Relaxed structures: I4/mmm In(101) on P4/mmm MnAl(001)

5 cells of In(101) on 6 of MnAl(001), with [1-3-1] along [100]; the film is strained by +0.8% and −2.7% in the plane and +1.9% along its normal. The learned potential PET-MAD placed the film on the substrate, for up to three pairs of terminations. DFT then relaxed up to 6 Å on each side of the interface, with the rest of the substrate held and the rest of the film rigid, and the same atoms of each slab alone.

The interface (Al24In25Mn24), relaxed in r2SCAN+rVV10:
73
Lattice="-5.5807 0 0 -2.7903 -8.371 0 0 0 38.4" pbc="T T F"
Al -6.976 -6.976 6.52
Al -4.186 -6.976 6.52
Al -4.186 -4.186 6.52
Al -1.395 -4.186 6.52
Al -4.186 -1.395 6.52
Al -1.395 -1.395 6.52
Mn -5.581 -5.581 8.28
Mn -2.79 -5.581 8.28
Mn -5.581 -2.79 8.28
Mn -2.79 -2.79 8.28
Mn -2.79 0 8.28
Mn 0 0 8.28
Al -6.976 -6.976 10.04
Al -4.186 -6.976 10.04
Al -4.186 -4.186 10.04
Al -1.395 -4.186 10.04
Al -4.186 -1.395 10.04
Al -1.395 -1.395 10.04
Mn -5.581 -5.581 11.801
Mn -2.79 -5.581 11.801
Mn -5.581 -2.79 11.801
Mn -2.79 -2.79 11.801
Mn -2.79 0 11.801
Mn 0 0 11.801
Al -6.976 -6.976 13.561
Al -4.186 -6.976 13.561
Al -4.186 -4.186 13.561
Al -1.395 -4.186 13.561
Al -4.186 -1.395 13.561
Al -1.395 -1.395 13.561
Mn -5.584 -5.579 15.33
Mn -2.786 -5.578 15.332
Mn -5.581 -2.79 15.334
Mn -2.789 -2.789 15.332
Mn -5.578 -0.001 15.33
Mn -2.794 0 15.33
Al -6.976 -6.974 17.106
Al -4.185 -6.974 17.074
Al -6.974 -4.188 17.105
Al -4.186 -4.179 17.09
Al -4.187 -1.389 17.103
Al -1.394 -1.399 17.09
Mn -5.561 -8.363 18.845
Mn -2.81 -5.58 18.85
Mn -2.812 -8.365 18.851
Mn -5.556 -5.585 18.853
Mn -5.579 -2.791 18.871
Mn -2.792 -2.786 18.86
In -4.184 -6.969 20.996
In -4.179 -3.884 21.036
In -1.4 -1.681 21.04
In -6.973 -4.933 21.139
In -4.186 -0.626 21.124
In -4.048 -7.071 23.942
In -6.836 -5.432 24.006
In -4.065 -3.712 23.98
In -1.272 -2.049 23.967
In -4.059 -0.344 24.016
In -5.935 -6.87 26.685
In -3.144 -5.195 26.685
In -5.935 -3.521 26.685
In -3.144 -1.847 26.685
In -0.354 -0.173 26.685
In -7.807 -6.862 29.358
In -5.017 -5.188 29.358
In -2.226 -3.514 29.358
In -5.017 -1.84 29.358
In -2.226 -0.166 29.358
In -4.113 -6.845 32.083
In -6.904 -5.171 32.083
In -4.113 -3.497 32.083
In -1.323 -1.823 32.083
In -4.113 -0.148 32.083

The strained slab of I4/mmm In(101) alone (In25), relaxed in r2SCAN+rVV10:
25
Lattice="-5.5807 0 0 -2.7903 -8.371 0 0 0 24" pbc="T T F"
In -7.634 -6.837 6.535
In -4.844 -5.163 6.535
In -2.053 -3.489 6.535
In -4.844 -1.815 6.535
In -2.053 -0.141 6.535
In -4.044 -6.805 9.247
In -6.835 -5.131 9.248
In -4.044 -3.457 9.247
In -1.254 -1.782 9.247
In -4.044 -0.108 9.248
In -5.906 -6.781 11.992
In -3.116 -5.107 11.992
In -5.906 -3.432 11.992
In -3.116 -1.758 11.992
In -0.325 -0.084 11.992
In -7.778 -6.774 14.664
In -4.988 -5.099 14.664
In -2.198 -3.425 14.664
In -4.988 -1.751 14.664
In -2.198 -0.077 14.664
In -4.085 -6.757 17.389
In -6.875 -5.082 17.389
In -4.085 -3.408 17.389
In -1.294 -1.734 17.389
In -4.085 -0.06 17.389

The interface (Al24In25Mn24), relaxed in r2SCAN+rVV10:
73
Lattice="-5.5807 0 0 -2.7903 -8.371 0 0 0 40.32" pbc="T T F"
Mn -5.581 -5.581 7.366
Mn -2.79 -5.581 7.366
Mn -5.581 -2.79 7.366
Mn -2.79 -2.79 7.366
Mn -2.79 0 7.366
Mn 0 0 7.366
Al -6.976 -6.976 9.126
Al -4.186 -6.976 9.126
Al -4.186 -4.186 9.126
Al -1.395 -4.186 9.126
Al -4.186 -1.395 9.126
Al -1.395 -1.395 9.126
Mn -5.581 -5.581 10.886
Mn -2.79 -5.581 10.886
Mn -5.581 -2.79 10.886
Mn -2.79 -2.79 10.886
Mn -2.79 0 10.886
Mn 0 0 10.886
Al -6.976 -6.976 12.646
Al -4.186 -6.976 12.646
Al -4.186 -4.186 12.646
Al -1.395 -4.186 12.646
Al -4.186 -1.395 12.646
Al -1.395 -1.395 12.646
Mn -5.581 -5.581 14.406
Mn -2.79 -5.581 14.406
Mn -5.581 -2.79 14.406
Mn -2.79 -2.79 14.406
Mn -2.79 0 14.406
Mn 0 0 14.406
Al -6.972 -6.974 16.168
Al -4.186 -6.976 16.163
Al -6.971 -4.186 16.168
Al -4.187 -4.186 16.163
Al -4.185 -1.395 16.166
Al -1.393 -1.397 16.165
Mn -2.791 -8.361 17.918
Mn -5.57 -5.583 17.924
Mn -2.794 -5.577 17.927
Mn -5.573 -2.787 17.92
Mn -2.793 -2.8 17.923
Mn -2.784 -0.009 17.919
Al -6.966 -6.978 19.616
Al -4.197 -6.987 19.635
Al -6.961 -4.184 19.624
Al -4.2 -4.184 19.647
Al -4.193 -1.389 19.618
Al -1.391 -1.399 19.614
In -2.904 -5.702 22.03
In -2.906 -2.411 22.079
In -5.713 -7.391 22.233
In -5.709 -0.66 22.157
In -5.717 -4.035 22.27
In -2.571 -7.287 24.899
In -5.348 -5.639 24.942
In -2.575 -3.957 24.9
In -5.351 -2.273 24.923
In -2.564 -0.627 24.915
In -4.543 -7.207 27.705
In -7.334 -5.532 27.705
In -4.543 -3.858 27.705
In -1.753 -2.184 27.705
In -4.543 -0.51 27.705
In -6.416 -7.199 30.378
In -3.625 -5.525 30.378
In -6.416 -3.851 30.378
In -3.625 -2.177 30.378
In -0.835 -0.502 30.378
In -2.722 -7.182 33.102
In -5.512 -5.508 33.102
In -2.722 -3.834 33.102
In -5.512 -2.16 33.102
In -2.722 -0.486 33.102
